Relaxed structures from a DFT study of a Ge vacancy near the interface of SiO2 on relaxed Si0.75Ge0.25(001)

They can include metastable forms and reference structures, such as a clean host or a free molecule. Learned potentials proposed many of the starting structures, and made any amorphous part.

A periodic cell (Ge23H4O72Si112, charge +1, net moment 1 μB), relaxed in r2SCAN:
211
Lattice="10.9898 0 0 0 10.9898 0 0.0872 0.6446 30.3031" pbc="T T T"
H 2.751 8.36 0.048
O 10.665 5.257 0.144
O 10.929 0.379 0.328
O 5.31 9.14 0.44
O 3.53 10.963 0.397
Ge 6.619 1.219 0.537
Ge 1.741 7.33 0.538
Si 4.706 4.72 0.71
Si 6.592 6.282 0.735
Si 0.971 1.548 0.834
Si 9.875 10.2 0.791
Si 9.526 4.38 0.893
Si 5.786 8.252 1.737
Si 2.757 0.415 1.807
Si 5.612 2.918 1.942
Si 2.887 5.717 1.895
Si 0.132 8.506 1.93
Si 8.214 0.225 2.053
Si 10.841 2.983 2.199
Si 8.238 5.68 2.272
Si 4.223 7.119 3.239
Si 1.553 9.84 3.242
Si 4.164 1.626 3.28
Si 1.461 4.35 3.278
Si 9.721 7.167 3.342
Si 6.957 9.697 3.291
Si 9.538 1.567 3.485
Si 6.943 4.179 3.466
Ge 5.52 0.144 4.642
Ge 0.081 0.157 4.671
Si 2.817 2.985 4.673
Ge 0.09 5.713 4.709
Ge 5.519 5.668 4.686
Si 2.884 8.473 4.654
Si 8.357 8.474 4.729
Si 8.288 2.934 4.889
Ge 1.452 1.595 6.073
Si 4.15 4.319 6.11
Si 9.693 4.326 6.137
Ge 1.516 7.118 6.105
Ge 6.963 7.064 6.074
Si 4.171 9.793 6.099
Si 9.701 9.807 6.117
Ge 6.897 1.539 6.168
Si 2.828 0.185 7.462
Si 8.33 0.173 7.492
Si 0.068 2.962 7.478
Si 5.498 2.986 7.53
Si 2.866 5.677 7.54
Si 8.316 5.705 7.5
Si 0.076 8.449 7.484
Si 5.574 8.44 7.472
Si 4.148 1.575 8.842
Si 9.672 1.588 8.806
Si 1.444 4.304 8.832
Si 6.976 4.313 8.834
Si 9.676 7.087 8.826
Si 1.468 9.795 8.817
Si 6.947 9.803 8.812
Si 4.242 7.086 8.872
Si 8.31 2.947 10.222
Si 2.802 2.951 10.19
Ge 11.007 5.647 10.192
Si 2.836 8.416 10.232
Si 8.263 8.423 10.159
Ge 0.046 11.159 10.22
Ge 5.544 11.168 10.195
Ge 6.787 6.967 11.369
Ge 1.444 1.599 11.626
Ge 6.941 1.584 11.624
Si 4.119 4.288 11.572
Si 9.65 4.274 11.613
Ge 1.427 7.024 11.596
Si 4.166 9.798 11.59
Si 9.61 9.765 11.55
Si 5.539 3.02 12.942
Si 8.194 5.641 12.854
Si 5.472 8.352 12.903
Si 10.949 8.389 12.884
Si 0.037 2.959 13.014
Si 2.772 5.596 12.979
Si 8.319 11.138 12.962
Si 2.843 11.176 12.957
Si 1.358 9.772 14.135
Si 9.592 6.973 14.229
Si 6.955 9.689 14.231
Si 4.236 1.598 14.287
Si 9.644 1.581 14.326
Si 6.855 4.406 14.345
Si 4.067 7.027 14.297
Si 1.424 4.257 14.433
Si 2.626 8.402 15.547
Si 8.266 3.009 15.611
Si 8.313 8.358 15.625
Ge 0.063 11.132 15.63
Ge 5.66 11.133 15.614
Si 2.814 2.82 15.748
Ge 10.997 5.71 15.772
Ge 5.45 5.802 15.787
Ge 3.734 10.126 16.688
Si 2.001 0.807 16.839
Si 10.094 9.33 16.828
Si 0.847 7.683 16.942
Si 7.099 1.547 16.976
Si 4.193 4.223 17.081
Si 6.871 7.242 17.135
Ge 9.722 4.121 17.169
H 10.742 3.058 17.595
O 8.348 0.945 17.884
O 7.516 6.106 18.095
H 3.949 9.728 18.136
O 3.265 5.059 18.19
O 6.303 8.389 18.172
Si 5.458 2.596 18.259
O 9.697 9.741 18.379
O 1.834 0.658 18.499
O 1.085 7.57 18.586
O 4.328 1.475 18.667
Si 8.711 5.404 18.923
Si 8.819 10.923 19.058
O 0.847 5.09 19.291
Si 2.89 1.489 19.414
O 2.229 2.942 19.374
Si 2.343 4.519 19.415
O 9.737 6.568 19.422
Si 0.349 6.589 19.648
Si 6.44 9.054 19.649
O 6.096 3.107 19.656
O 7.452 10.308 19.665
O 9.705 0.693 20.193
O 8.055 4.722 20.242
O 4.984 9.573 20.166
Si 6.603 4.189 20.731
O 5.508 5.374 20.809
O 6.982 7.982 20.751
O 3.137 1.049 20.934
O 2.937 4.909 20.854
O 3.779 7.367 20.874
O 0.743 6.907 21.174
Si 4.095 5.873 21.401
Si 4.178 8.847 21.384
Si 10.253 11.298 21.678
O 2.858 9.643 21.843
O 9.936 9.726 21.848
O 0.851 0.479 21.935
O 6.75 3.439 22.14
Si 2.432 11.19 22.111
Si 6.73 8.017 22.361
O 5.257 8.673 22.604
Si 0.435 6.636 22.736
O 9.452 1.143 22.8
O 6.846 6.517 22.926
O 4.048 5.832 23.01
O 10.925 5.144 23.123
O 10.123 7.491 23.117
O 7.826 8.901 23.133
Si 9.435 8.925 23.149
O 2.977 0.597 23.577
O 1.756 6.977 23.614
O 4.984 2.232 23.742
Si 6.344 3.082 23.659
Si 9.06 1.833 24.209
Si 3.104 6.318 24.236
O 7.49 2.143 24.267
O 9.902 3.178 24.371
Si 10.036 4.766 24.431
Si 7.04 5.865 24.398
O 6.209 4.476 24.482
O 8.6 5.5 24.546
O 9.897 9.568 24.523
Si 3.927 1.389 24.623
O 2.789 5.032 25.145
O 3.892 7.403 25.141
O 3.016 2.44 25.438
O 9.37 0.913 25.493
O 6.489 6.941 25.489
O 4.654 11.425 25.727
O 10.835 5.173 25.773
Si 10.068 10.494 25.794
O 0.669 10.671 26.018
Si 3.159 3.86 26.177
Si 5.126 7.519 26.19
O 5.222 9.057 26.69
O 4.609 4.047 26.871
Si 4.495 10.467 27.037
O 9.41 9.81 27.113
O 2.913 10.264 27.311
O 2.16 3.894 27.423
Si 10.579 5.134 27.357
Si 1.434 10.863 27.426
O 4.865 6.596 27.497
O 9.087 5.666 27.715
O 1.356 1.427 27.807
O 10.715 3.621 27.97
Si 5.144 5.077 27.992
O 0.672 6.157 28.023
O 6.714 4.719 28.132
Si 1.181 2.951 28.263
O 5.075 11.093 28.441
O 0.625 10.008 28.542
Si 10.057 9.529 28.563
Si 7.958 5.447 28.842
O 10.089 7.986 29
Si 0.323 6.978 29.378
O 4.447 4.93 29.453
O 7.39 6.828 29.525
H 7.435 2.405 29.623
O 9.246 10.334 29.707
O 1.56 3.032 29.829
O 8.575 4.502 30.028
Si 5.083 11.232 30.074

A periodic cell (Ge23H4O72Si112, charge +2), relaxed in r2SCAN:
211
Lattice="10.9898 0 0 0 10.9898 0 0.0872 0.6446 30.3031" pbc="T T T"
H 2.751 8.363 0.05
O 10.664 5.262 0.152
O 10.924 0.378 0.327
O 5.308 9.138 0.437
O 3.528 10.959 0.394
Ge 6.616 1.216 0.527
Ge 1.738 7.33 0.523
Si 4.699 4.715 0.701
Si 6.586 6.274 0.724
Si 0.967 1.547 0.826
Si 9.87 10.196 0.777
Si 9.524 4.378 0.887
Si 5.782 8.247 1.727
Si 2.753 0.413 1.798
Si 5.61 2.913 1.932
Si 2.879 5.716 1.884
Si 0.127 8.502 1.918
Si 8.208 0.221 2.042
Si 10.837 2.98 2.195
Si 8.231 5.675 2.267
Si 4.216 7.115 3.228
Si 1.545 9.837 3.23
Si 4.16 1.623 3.27
Si 1.456 4.348 3.268
Si 9.713 7.165 3.328
Si 6.954 9.692 3.281
Si 9.532 1.561 3.474
Si 6.937 4.174 3.458
Ge 5.516 0.138 4.628
Si 2.876 8.471 4.641
Ge 0.075 0.153 4.662
Si 2.813 2.983 4.66
Ge 0.079 5.709 4.694
Ge 5.512 5.665 4.673
Si 8.353 8.471 4.719
Si 8.283 2.928 4.88
Ge 1.447 1.593 6.06
Si 4.145 4.316 6.095
Si 9.688 4.32 6.125
Ge 1.498 7.122 6.087
Ge 6.956 7.059 6.061
Si 4.163 9.793 6.085
Si 9.694 9.804 6.109
Ge 6.894 1.528 6.155
Si 2.821 0.185 7.45
Si 8.325 0.166 7.489
Si 0.065 2.957 7.468
Si 5.496 2.98 7.509
Si 2.849 5.676 7.511
Si 8.307 5.7 7.488
Si 0.066 8.448 7.48
Si 5.568 8.437 7.454
Si 4.157 1.568 8.827
Si 9.67 1.586 8.797
Si 1.432 4.316 8.818
Si 6.975 4.293 8.814
Si 4.199 7.1 8.829
Si 9.664 7.077 8.819
Si 1.463 9.798 8.806
Si 6.934 9.796 8.806
Si 8.243 8.407 10.148
Si 8.312 2.948 10.21
Si 2.812 2.962 10.156
Ge 11 5.647 10.191
Si 2.83 8.424 10.218
Ge 0.046 11.164 10.203
Ge 5.541 11.165 10.194
Ge 6.809 6.984 11.476
Si 9.607 9.76 11.543
Ge 1.447 1.608 11.632
Ge 6.955 1.572 11.611
Si 9.649 4.27 11.61
Ge 1.418 7.035 11.579
Si 4.161 9.8 11.584
Si 4.053 4.194 11.711
Si 8.217 5.624 12.889
Si 5.452 8.371 12.931
Si 10.95 8.394 12.882
Si 0.038 2.966 13.015
Si 5.601 3.008 12.974
Si 2.758 5.644 13.002
Si 8.328 11.137 12.961
Si 2.845 11.179 12.952
Si 1.356 9.78 14.136
Si 9.607 6.983 14.244
Si 6.968 9.694 14.24
Si 4.223 1.599 14.293
Si 9.65 1.58 14.332
Si 4.073 7.042 14.334
Si 1.422 4.252 14.445
Si 6.876 4.415 14.388
Si 8.289 3.011 15.634
Si 2.622 8.42 15.559
Si 8.317 8.36 15.635
Ge 0.066 11.133 15.637
Ge 5.671 11.146 15.615
Si 2.821 2.83 15.757
Ge 11.009 5.72 15.789
Ge 5.456 5.807 15.812
Ge 3.74 10.143 16.689
Si 2.003 0.816 16.844
Si 10.094 9.335 16.843
Si 7.108 1.554 16.988
Si 0.853 7.697 16.959
Si 4.198 4.228 17.099
Ge 9.745 4.121 17.193
Si 6.881 7.247 17.152
H 10.771 3.058 17.602
O 8.356 0.939 17.88
O 7.533 6.1 18.09
H 3.984 9.743 18.131
O 3.265 5.069 18.19
O 6.313 8.393 18.18
Si 5.462 2.597 18.276
O 9.694 9.74 18.388
O 1.839 0.661 18.497
O 1.096 7.581 18.595
O 4.33 1.48 18.677
Si 8.722 5.415 18.943
Si 8.818 10.926 19.071
O 0.851 5.102 19.29
Si 2.888 1.496 19.424
O 2.228 2.949 19.354
Si 2.344 4.525 19.42
O 9.747 6.584 19.422
O 6.123 3.112 19.654
Si 0.358 6.601 19.662
Si 6.441 9.06 19.663
O 7.444 10.321 19.666
O 9.708 0.702 20.193
O 4.978 9.571 20.163
O 8.065 4.732 20.255
Si 6.612 4.193 20.744
O 5.511 5.372 20.805
O 6.988 7.991 20.759
O 3.126 1.058 20.94
O 2.945 4.904 20.855
O 3.782 7.365 20.874
O 0.755 6.916 21.182
Si 4.1 5.873 21.407
Si 4.175 8.846 21.387
Si 10.247 11.297 21.684
O 2.854 9.645 21.835
O 9.92 9.725 21.834
O 0.844 0.474 21.94
O 6.751 3.436 22.146
Si 2.425 11.188 22.117
Si 6.73 8.02 22.372
O 5.256 8.678 22.603
Si 0.44 6.642 22.746
O 9.438 1.139 22.799
O 6.841 6.517 22.927
O 4.05 5.831 23.013
O 10.932 5.147 23.121
O 10.124 7.494 23.115
O 7.826 8.901 23.146
Si 9.436 8.929 23.148
O 2.975 0.593 23.579
O 1.762 6.985 23.62
O 4.982 2.232 23.743
Si 6.342 3.081 23.668
Si 9.058 1.833 24.211
Si 3.107 6.319 24.242
O 7.489 2.144 24.276
O 9.906 3.176 24.356
Si 10.038 4.763 24.425
Si 7.043 5.865 24.399
O 6.208 4.478 24.484
O 8.603 5.498 24.536
O 9.919 9.583 24.507
Si 3.925 1.387 24.624
O 2.785 5.031 25.144
O 3.901 7.4 25.143
O 3.011 2.436 25.438
O 9.374 0.916 25.495
O 6.498 6.94 25.494
O 4.65 11.421 25.726
O 10.835 5.166 25.769
Si 10.076 10.498 25.789
O 0.675 10.678 26.021
Si 3.155 3.858 26.174
Si 5.134 7.517 26.193
O 5.229 9.055 26.693
O 4.607 4.043 26.865
Si 4.496 10.462 27.033
O 9.414 9.803 27.1
O 2.916 10.253 27.317
O 2.16 3.893 27.423
Si 10.577 5.123 27.352
Si 1.44 10.859 27.43
O 4.872 6.593 27.501
O 9.085 5.656 27.71
O 1.37 1.421 27.822
O 10.714 3.611 27.966
Si 5.141 5.071 27.986
O 0.667 6.146 28.024
O 6.709 4.706 28.137
Si 1.182 2.948 28.26
O 5.077 11.093 28.437
O 0.624 10.003 28.542
Si 10.055 9.524 28.552
Si 7.956 5.438 28.835
O 10.084 7.982 28.996
O 4.44 4.923 29.449
Si 0.316 6.973 29.37
O 7.39 6.82 29.522
H 7.436 2.409 29.62
O 9.242 10.331 29.697
O 1.554 3.039 29.831
O 8.576 4.497 30.026
Si 5.08 11.228 30.066

A periodic cell (Ge23H4O72Si112, charge +2), relaxed in HSE06:
211
Lattice="10.9898 0 0 0 10.9898 0 0.0872 0.6446 30.3031" pbc="T T T"
H 2.744 8.356 0.065
O 10.632 5.291 0.177
O 10.922 0.364 0.362
O 5.312 9.131 0.448
O 3.537 10.947 0.421
Ge 6.614 1.21 0.536
Ge 1.726 7.325 0.538
Si 4.696 4.723 0.727
Si 0.966 1.538 0.83
Si 6.585 6.271 0.757
Si 9.869 10.186 0.806
Si 9.513 4.384 0.91
Si 5.782 8.246 1.741
Si 2.752 0.412 1.809
Si 5.606 2.91 1.94
Si 2.874 5.718 1.901
Si 0.125 8.497 1.939
Si 8.206 0.221 2.056
Si 10.842 2.982 2.194
Si 8.227 5.673 2.296
Si 4.211 7.121 3.236
Si 1.546 9.837 3.242
Si 4.156 1.626 3.279
Si 1.456 4.346 3.279
Si 9.712 7.165 3.348
Si 6.954 9.691 3.293
Si 9.532 1.567 3.478
Si 6.931 4.165 3.47
Ge 5.513 0.139 4.632
Si 2.877 8.475 4.649
Ge 0.072 0.155 4.663
Si 2.811 2.983 4.668
Ge 0.081 5.708 4.704
Ge 5.507 5.664 4.673
Si 8.353 8.475 4.729
Si 8.284 2.928 4.885
Ge 1.445 1.593 6.065
Si 4.141 4.318 6.098
Si 9.687 4.32 6.132
Ge 1.503 7.122 6.097
Ge 6.954 7.058 6.06
Si 4.162 9.794 6.093
Si 9.695 9.808 6.115
Ge 6.894 1.527 6.16
Si 2.82 0.185 7.452
Si 8.327 0.169 7.49
Si 0.064 2.958 7.47
Si 5.488 2.981 7.508
Si 2.852 5.673 7.518
Si 8.312 5.708 7.484
Si 5.574 8.442 7.452
Si 0.066 8.452 7.481
Si 4.154 1.567 8.826
Si 9.668 1.59 8.797
Si 1.43 4.316 8.818
Si 6.987 4.285 8.798
Si 4.204 7.109 8.827
Si 9.665 7.082 8.817
Si 1.465 9.796 8.807
Si 6.936 9.799 8.802
Si 2.8 2.952 10.148
Si 8.245 8.411 10.14
Si 8.313 2.949 10.211
Ge 10.997 5.648 10.187
Si 2.831 8.425 10.221
Ge 0.043 11.163 10.2
Ge 5.539 11.163 10.188
Ge 6.806 6.992 11.465
Si 9.604 9.759 11.538
Ge 1.441 1.604 11.634
Ge 6.954 1.57 11.603
Si 9.647 4.272 11.605
Ge 1.416 7.037 11.576
Si 4.157 9.803 11.582
Si 4.018 4.16 11.736
Si 8.21 5.621 12.877
Si 5.444 8.373 12.925
Si 10.946 8.397 12.876
Si 5.606 3.005 12.971
Si 11.02 2.968 13.009
Si 2.749 5.648 13.005
Si 8.328 11.136 12.952
Si 2.843 11.176 12.951
Si 1.353 9.778 14.13
Si 9.597 6.987 14.228
Si 6.964 9.697 14.224
Si 4.218 1.603 14.284
Si 9.644 1.581 14.319
Si 4.068 7.044 14.33
Si 1.413 4.254 14.437
Si 6.874 4.415 14.381
Si 8.287 3.007 15.623
Si 2.612 8.42 15.554
Si 8.312 8.366 15.618
Ge 0.066 11.139 15.621
Ge 5.671 11.152 15.6
Si 2.815 2.834 15.741
Ge 10.995 5.723 15.772
Ge 5.455 5.806 15.802
Ge 3.737 10.149 16.672
Si 2.003 0.823 16.826
Si 10.089 9.342 16.823
Si 0.837 7.697 16.949
Si 7.103 1.559 16.984
Si 4.192 4.226 17.084
Si 6.888 7.244 17.138
Ge 9.751 4.113 17.176
H 10.783 3.05 17.573
O 8.339 0.948 17.889
O 7.555 6.093 18.054
H 3.982 9.747 18.114
O 3.268 5.069 18.175
O 6.319 8.377 18.173
Si 5.448 2.596 18.259
O 9.689 9.754 18.362
O 1.832 0.678 18.476
O 4.32 1.47 18.637
O 1.067 7.572 18.583
Si 8.719 5.395 18.926
Si 8.815 10.925 19.064
O 2.248 2.956 19.344
O 0.859 5.097 19.277
Si 2.89 1.498 19.402
Si 2.354 4.53 19.409
O 9.741 6.551 19.43
O 6.072 3.114 19.649
Si 0.351 6.585 19.657
Si 6.443 9.047 19.653
O 7.449 10.302 19.655
O 4.981 9.559 20.144
O 9.704 0.69 20.192
O 8.04 4.702 20.218
Si 6.594 4.179 20.734
O 2.95 4.916 20.841
O 5.51 5.368 20.827
O 6.983 7.983 20.754
O 3.141 1.061 20.915
O 3.79 7.369 20.889
O 0.745 6.898 21.177
Si 4.098 5.875 21.416
Si 4.185 8.854 21.381
Si 10.266 11.314 21.68
O 2.873 9.662 21.829
O 0.865 0.492 21.91
O 9.946 9.75 21.869
O 6.753 3.416 22.128
Si 2.442 11.205 22.102
Si 6.732 8.029 22.364
O 5.267 8.7 22.594
Si 0.438 6.648 22.746
O 9.481 1.176 22.793
O 6.832 6.534 22.935
O 4.032 5.825 23.018
O 10.925 5.163 23.139
O 10.135 7.513 23.111
O 7.832 8.912 23.121
Si 9.437 8.939 23.159
O 2.981 0.617 23.564
O 1.76 6.989 23.617
O 5.005 2.217 23.743
Si 6.359 3.069 23.654
Si 9.078 1.847 24.206
Si 3.096 6.32 24.248
O 7.506 2.132 24.255
O 9.895 3.202 24.372
Si 10.029 4.786 24.44
Si 7.038 5.869 24.398
O 6.23 4.467 24.465
O 8.6 5.527 24.539
O 9.87 9.563 24.545
Si 3.935 1.392 24.62
O 2.772 5.038 25.154
O 3.892 7.395 25.151
O 3.038 2.455 25.429
O 9.399 0.929 25.485
O 6.48 6.93 25.496
O 4.637 11.42 25.731
O 10.812 5.183 25.791
Si 10.063 10.5 25.802
O 0.666 10.644 26.021
Si 3.153 3.868 26.181
Si 5.125 7.519 26.198
O 5.221 9.059 26.686
O 4.593 4.074 26.886
Si 4.487 10.461 27.037
O 9.396 9.845 27.127
O 2.909 10.25 27.317
O 2.148 3.876 27.419
Si 10.562 5.116 27.371
Si 1.431 10.847 27.424
O 4.874 6.612 27.516
O 9.073 5.642 27.743
O 1.351 1.411 27.795
O 10.704 3.598 27.963
Si 5.132 5.092 28.011
O 0.655 6.126 28.053
O 6.694 4.713 28.171
Si 1.169 2.931 28.25
O 5.063 11.081 28.447
O 0.62 10.008 28.549
Si 10.052 9.536 28.564
Si 7.946 5.434 28.868
O 10.084 7.988 28.976
Si 0.299 6.975 29.38
O 4.432 4.955 29.472
H 7.436 2.406 29.629
O 7.388 6.814 29.558
O 9.247 10.32 29.726
O 1.541 3.007 29.82
O 8.565 4.493 30.057
Si 5.078 11.217 30.076

A periodic cell (Ge23H4O72Si112, charge +1, net moment 1 μB), relaxed in HSE06:
211
Lattice="10.9898 0 0 0 10.9898 0 0.0872 0.6446 30.3031" pbc="T T T"
H 2.749 8.353 0.067
O 10.642 5.282 0.167
O 10.933 0.363 0.368
O 3.546 10.948 0.43
Ge 6.624 1.21 0.548
O 5.321 9.129 0.453
Ge 1.737 7.324 0.555
Si 4.713 4.727 0.739
Si 0.978 1.536 0.839
Si 6.6 6.276 0.773
Si 9.881 10.187 0.825
Si 9.524 4.384 0.918
Si 2.762 0.413 1.824
Si 5.792 8.25 1.754
Si 2.89 5.719 1.915
Si 5.615 2.911 1.952
Si 0.138 8.499 1.958
Si 8.216 0.223 2.07
Si 10.857 2.984 2.2
Si 8.247 5.677 2.306
Si 4.168 1.628 3.295
Si 1.471 4.347 3.293
Si 4.225 7.125 3.251
Si 6.964 9.693 3.305
Si 1.562 9.837 3.26
Si 9.734 7.163 3.372
Si 9.546 1.571 3.488
Si 6.944 4.171 3.478
Ge 5.52 0.135 4.649
Ge 0.085 0.159 4.675
Si 2.823 2.987 4.686
Ge 0.115 5.715 4.731
Ge 5.522 5.666 4.689
Si 2.892 8.474 4.67
Si 8.365 8.475 4.743
Si 8.298 2.935 4.892
Ge 1.457 1.593 6.082
Si 4.152 4.327 6.12
Si 9.707 4.321 6.14
Ge 1.549 7.111 6.142
Ge 6.96 7.067 6.078
Si 4.179 9.788 6.119
Si 9.712 9.807 6.125
Ge 6.91 1.528 6.163
Si 2.829 0.182 7.469
Si 8.343 0.175 7.494
Si 0.081 2.968 7.485
Si 5.486 2.963 7.512
Si 8.334 5.716 7.487
Si 0.083 8.448 7.491
Si 5.581 8.439 7.487
Si 2.914 5.686 7.587
Si 4.143 1.573 8.85
Si 9.687 1.586 8.804
Si 7.039 4.235 8.755
Si 1.458 4.309 8.838
Si 9.677 7.091 8.832
Si 1.478 9.786 8.824
Si 6.955 9.812 8.806
Si 4.332 7.068 8.96
Si 8.321 2.931 10.229
Si 2.802 2.953 10.197
Ge 11.011 5.651 10.189
Si 2.847 8.415 10.238
Si 8.249 8.422 10.152
Ge 0.048 11.152 10.221
Ge 5.543 11.165 10.193
Ge 6.703 6.979 11.314
Si 9.597 9.761 11.542
Ge 1.434 1.606 11.627
Ge 6.929 1.584 11.624
Si 4.121 4.301 11.569
Si 9.637 4.289 11.603
Ge 1.426 7.03 11.597
Si 4.151 9.814 11.594
Si 8.144 5.646 12.811
Si 5.526 3.023 12.938
Si 5.449 8.366 12.9
Si 10.935 8.392 12.874
Si 11.008 2.971 13.005
Si 2.764 5.596 12.976
Si 8.312 11.138 12.952
Si 2.829 11.184 12.96
Si 1.343 9.773 14.127
Si 9.554 6.978 14.191
Si 6.943 9.693 14.216
Si 4.223 1.605 14.282
Si 9.63 1.587 14.31
Si 6.842 4.408 14.33
Si 4.05 7.035 14.293
Si 1.407 4.266 14.419
Si 2.604 8.406 15.54
Si 8.256 3.011 15.595
Si 8.299 8.363 15.604
Ge 0.054 11.143 15.612
Ge 5.653 11.141 15.599
Si 2.798 2.83 15.73
Ge 10.964 5.721 15.737
Ge 5.44 5.806 15.772
Ge 3.721 10.135 16.669
Si 1.994 0.82 16.82
Si 10.079 9.341 16.803
Si 0.819 7.686 16.924
Si 7.088 1.555 16.968
Ge 9.72 4.119 17.144
Si 4.177 4.226 17.062
Si 6.869 7.24 17.119
H 10.75 3.059 17.558
O 8.326 0.962 17.894
O 7.529 6.102 18.06
H 3.939 9.735 18.118
Si 5.437 2.601 18.234
O 3.263 5.06 18.177
O 6.303 8.377 18.163
O 9.681 9.757 18.349
O 1.823 0.679 18.477
O 4.314 1.473 18.626
O 1.046 7.559 18.566
Si 8.703 5.388 18.903
Si 8.808 10.926 19.049
O 0.85 5.086 19.282
Si 2.888 1.494 19.393
O 2.241 2.95 19.371
Si 2.348 4.525 19.406
O 9.725 6.538 19.428
O 6.043 3.121 19.638
Si 0.335 6.576 19.642
Si 6.438 9.045 19.637
O 7.449 10.297 19.652
O 4.982 9.563 20.147
O 9.698 0.677 20.192
O 8.03 4.695 20.204
Si 6.583 4.178 20.715
O 6.976 7.981 20.743
O 2.941 4.923 20.84
O 5.507 5.374 20.832
O 3.152 1.05 20.907
O 3.784 7.373 20.89
O 0.727 6.896 21.167
Si 4.093 5.878 21.409
Si 4.186 8.857 21.379
Si 10.272 11.316 21.675
O 2.875 9.662 21.841
O 0.871 0.502 21.904
O 9.97 9.752 21.892
O 6.747 3.413 22.113
Si 2.448 11.209 22.095
Si 6.733 8.029 22.351
O 5.268 8.695 22.593
Si 0.429 6.642 22.734
O 9.492 1.184 22.791
O 6.845 6.538 22.931
O 4.029 5.83 23.015
O 10.917 5.158 23.138
O 10.127 7.505 23.115
O 7.831 8.918 23.104
Si 9.436 8.935 23.164
O 2.982 0.624 23.563
Si 6.362 3.072 23.639
O 1.751 6.981 23.61
O 5.018 2.205 23.737
Si 9.088 1.85 24.204
O 7.519 2.154 24.249
Si 3.092 6.323 24.241
O 9.917 3.196 24.394
O 6.217 4.47 24.449
Si 10.031 4.784 24.446
Si 7.034 5.867 24.391
O 8.592 5.508 24.545
Si 3.941 1.393 24.617
O 9.846 9.535 24.57
O 3.885 7.402 25.146
O 2.778 5.045 25.159
O 3.053 2.465 25.424
O 9.389 0.918 25.478
O 6.473 6.928 25.489
O 4.64 11.424 25.733
O 10.813 5.198 25.793
Si 10.052 10.492 25.81
O 0.657 10.636 26.018
Si 3.165 3.874 26.183
Si 5.12 7.521 26.192
O 5.219 9.061 26.68
O 4.603 4.08 26.891
Si 4.487 10.464 27.04
O 9.392 9.854 27.146
O 2.906 10.257 27.307
O 2.159 3.877 27.421
Si 10.571 5.13 27.376
Si 1.427 10.851 27.418
O 4.87 6.617 27.511
O 1.345 1.419 27.771
O 9.083 5.654 27.751
O 10.715 3.611 27.963
Si 5.141 5.102 28.016
O 0.668 6.139 28.051
O 6.705 4.731 28.167
Si 1.175 2.934 28.25
O 5.061 11.077 28.453
Si 10.058 9.542 28.579
O 0.625 10.018 28.55
Si 7.955 5.445 28.878
O 10.098 7.992 28.982
Si 0.314 6.98 29.388
O 4.447 4.965 29.478
H 7.44 2.404 29.635
O 7.397 6.823 29.567
O 9.256 10.321 29.743
O 1.551 2.994 29.816
O 8.571 4.498 30.061
Si 5.086 11.216 30.086
